Relaxed surfaces of CdSiAl2Sb4 (I-42m)

Miller indices refer to the conventional cell with roughly a = 6.2 Å, c = 12.2 Å. A slab's termination, or an adsorbate's site, needn't be the most stable one. Unless it was free, the lattice is the bulk crystal's, which may come from another functional.

A (110) slab (6 Al, 3 Cd, 12 Sb and 3 Si atoms), relaxed in r2SCAN+rVV10 with the first 8 atoms held:
24
Lattice="7.4921 0 0 -2.2902 7.1334 0 0 0 25.5453" pbc="T T F"
Sb 3.838 2.665 11.604
Al 3.746 0 11.734
Al -1.145 3.567 11.734
Sb -1.053 6.231 11.863
Si 0 0 13.941
Sb -0.013 2.581 13.941
Cd 2.601 3.567 13.941
Sb 2.741 6.357 13.941
Sb -1.149 6.302 6.73
Sb 3.655 2.798 7.286
Al 3.291 0.159 7.84
Al 6.057 3.952 7.84
Cd -2.108 7.001 9.332
Si 2.587 3.577 9.511
Sb 0.148 2.708 9.558
Sb 2.669 6.165 9.558
Sb -1.029 6.214 15.988
Al -1.1 3.555 16.194
Al 1.481 7.094 16.194
Sb 3.866 2.644 16.311
Si 2.215 3.849 17.786
Cd 7.092 0.292 17.853
Sb -0.009 2.97 18.573
Sb 2.371 6.234 18.573

A (102) slab (10 Al, 5 Cd, 20 Sb and 5 Si atoms), relaxed in r2SCAN+rVV10:
40
Lattice="6.2428 0 0 0 17.3916 0 0 0 23.2244" pbc="T T F"
Sb 1.77 8.57 6.817
Sb 1.276 4.316 6.883
Sb 1.331 16.97 7.081
Sb 1.546 12.643 7.238
Cd 2.681 2.006 7.597
Al 2.735 6.284 7.776
Si 2.811 10.546 7.925
Al 2.764 14.92 7.937
Sb 4.9 1.87 9.326
Al 0.228 4.061 9.299
Cd 0.278 8.391 9.313
Si 0.118 17.127 9.334
Sb 4.902 14.98 9.43
Sb 4.787 6.165 9.465
Al 0.074 12.734 9.491
Sb 4.744 10.583 9.553
Al 3.261 1.886 11.436
Sb 1.779 4.104 11.521
Sb 1.545 17.195 11.507
Si 3.332 6.187 11.612
Cd 3.128 14.883 11.612
Sb 1.779 8.271 11.704
Sb 1.545 12.571 11.717
Al 3.261 10.488 11.789
Sb 4.744 1.791 13.671
Al 0.074 17.032 13.734
Sb 4.787 6.21 13.76
Sb 4.902 14.786 13.794
Cd 0.278 3.984 13.912
Al 0.228 8.313 13.925
Sb 4.9 10.504 13.899
Si 0.118 12.639 13.891
Si 2.811 1.829 15.3
Al 2.764 14.846 15.287
Al 2.735 6.09 15.449
Cd 2.681 10.368 15.627
Sb 1.546 17.123 15.986
Sb 1.331 12.796 16.143
Sb 1.276 8.059 16.341
Sb 1.77 3.805 16.408

A (103) slab (16 Al, 8 Cd, 32 Sb and 8 Si atoms), relaxed in r2SCAN+rVV10:
64
Lattice="6.2428 0 0 0 22.3009 0 0 0 27.9366" pbc="T T F"
Sb 4.779 5.356 7.416
Sb 2.276 15.795 8.023
Sb 4.288 9.598 8.214
Sb 1.399 20.388 8.236
Si 5.337 3.062 8.45
Al 5.853 7.48 8.558
Al 2.909 18.255 8.805
Sb 1.589 2.819 8.993
Cd 2.883 0.269 9.118
Cd 5.71 11.74 9.218
Sb 4.422 14.317 9.359
Al 3.142 4.959 9.472
Al 0.271 15.92 9.882
Sb 1.709 7.156 10.066
Sb 5.092 18.159 10.235
Si 3.11 9.291 10.492
Si 0.228 20.298 10.544
Sb 4.94 0.044 10.98
Sb 1.638 11.383 11.03
Al 0.13 2.298 11.227
Sb 4.641 4.348 11.648
Al 3.218 13.518 11.592
Cd 6.188 6.624 12.176
Sb 1.546 15.483 12.162
Cd 3.293 17.672 12.356
Sb 4.566 8.867 12.61
Sb 1.655 19.924 12.671
Al 0.048 10.845 13.14
Al 3.311 21.976 13.089
Sb 1.742 1.857 13.33
Si 3.164 3.962 13.738
Sb 4.82 13.013 13.658
Si 0.042 15.091 14.199
Sb 1.698 6.041 14.279
Sb 4.863 17.196 14.606
Al 3.169 8.208 14.796
Al 0.189 19.378 14.847
Sb 1.445 10.186 15.327
Sb 4.776 21.43 15.266
Cd 0.172 1.382 15.581
Sb 4.668 3.57 15.774
Cd 3.067 12.429 15.761
Al 0.096 5.535 16.345
Sb 1.52 14.706 16.289
Al 3.251 16.755 16.709
Sb 4.759 7.67 16.907
Sb 1.818 19.009 16.957
Si 6.232 9.762 17.444
Si 3.35 21.057 17.392
Sb 1.97 0.894 17.702
Sb 4.83 11.897 17.871
Al 3.392 3.133 18.054
Al 0.021 14.095 18.464
Sb 1.3 4.736 18.578
Cd 2.589 7.313 18.718
Cd 6.005 18.784 18.818
Sb 4.71 16.234 18.944
Al 6.03 0.798 19.132
Al 2.732 11.574 19.379
Si 2.215 15.991 19.487
Sb 1.167 9.456 19.723
Sb 4.52 20.966 19.7
Sb 5.397 3.258 19.913
Sb 1.658 13.697 20.521

A (001) slab (12 Al, 6 Cd, 24 Sb and 6 Si atoms), relaxed in r2SCAN+rVV10 with the first 24 atoms held:
48
Lattice="8.8287 0 0 0 8.8287 0 0 0 31.0095" pbc="T T F"
Si 0 0 11.713
Cd 4.414 0 11.713
Cd 0 4.414 11.713
Si 4.414 4.414 11.713
Sb 2.078 0 13.243
Sb 6.751 0 13.243
Sb 2.337 4.414 13.243
Sb 6.492 4.414 13.243
Al 2.207 2.207 14.739
Al 6.621 2.207 14.739
Al 2.207 6.621 14.739
Al 6.621 6.621 14.739
Sb 4.414 2.078 16.235
Sb 0 2.337 16.235
Sb 0 6.492 16.235
Sb 4.414 6.751 16.235
Cd 0 0 17.766
Si 4.414 0 17.766
Si 0 4.414 17.766
Cd 4.414 4.414 17.766
Sb 2.337 0 19.297
Sb 6.492 0 19.297
Sb 2.078 4.414 19.297
Sb 6.751 4.414 19.297
Sb 3.002 0 7.284
Sb 5.824 0 7.287
Sb 1.412 4.414 7.277
Sb 7.415 4.414 7.274
Al 2.207 2.21 8.645
Al 6.622 2.211 8.645
Al 2.207 6.619 8.645
Al 6.622 6.618 8.645
Sb 0 2.047 10.17
Sb 4.414 2.368 10.171
Sb 4.414 6.461 10.171
Sb 0 6.782 10.17
Al 2.152 2.199 20.801
Al 6.64 2.198 20.811
Al 2.152 6.629 20.801
Al 6.64 6.631 20.811
Sb 8.804 1.91 22.348
Sb 8.804 6.919 22.348
Sb 4.431 2.223 22.383
Sb 4.431 6.606 22.383
Si 3.372 4.414 22.975
Cd 0.738 4.414 23.16
Cd 2.802 0 23.477
Si 0.294 0 24.141

A (116) slab (12 Al, 6 Cd, 24 Sb and 6 Si atoms), relaxed in r2SCAN+rVV10 with the first 16 atoms held:
48
Lattice="8.8287 0 0 0 14.5609 0 0 0 24.0845" pbc="T T F"
Cd 0 6.531 10.86
Si 4.414 6.531 10.86
Al 2.207 13.812 10.86
Al 6.621 13.812 10.86
Sb 2.078 1.88 11.303
Sb 6.751 1.88 11.303
Sb 0 9.293 11.281
Sb 4.414 9.057 11.389
Si 0 2.517 12.696
Cd 4.414 2.517 12.696
Al 2.207 9.797 12.696
Al 6.621 9.797 12.696
Sb 4.414 5.278 13.116
Sb 2.337 12.426 13.138
Sb 6.492 12.426 13.138
Sb 0 5.043 13.224
Sb 8.826 3.121 7.272
Sb 1.999 10.139 7.34
Sb 6.808 10.154 7.375
Sb 4.451 2.684 7.622
Cd 0.72 0.521 7.831
Al 3.124 7.849 7.809
Al 5.722 7.842 7.836
Si 3.397 0.486 8.009
Al 6.759 3.196 8.928
Al 2.106 3.283 8.9
Si 0.002 10.439 8.942
Cd 4.383 10.488 8.867
Sb 2.321 5.916 9.486
Sb 6.509 5.87 9.479
Sb 4.439 13.254 9.474
Sb 8.815 12.987 9.561
Al 2.244 5.577 14.584
Al 6.593 5.73 14.601
Si 4.349 12.897 14.607
Cd 0.001 12.974 14.584
Sb 2.313 8.231 14.913
Sb 8.821 1.281 15.015
Sb 4.417 0.886 15.087
Sb 6.916 8.462 15.058
Al 2.347 2.3 15.815
Al 6.476 2.332 15.785
Si 0.337 9.45 15.841
Cd 4.548 9.558 16.014
Sb 2.961 4.552 16.975
Sb 5.877 4.583 16.953
Sb 0.818 11.623 16.993
Sb 3.707 11.976 17.001
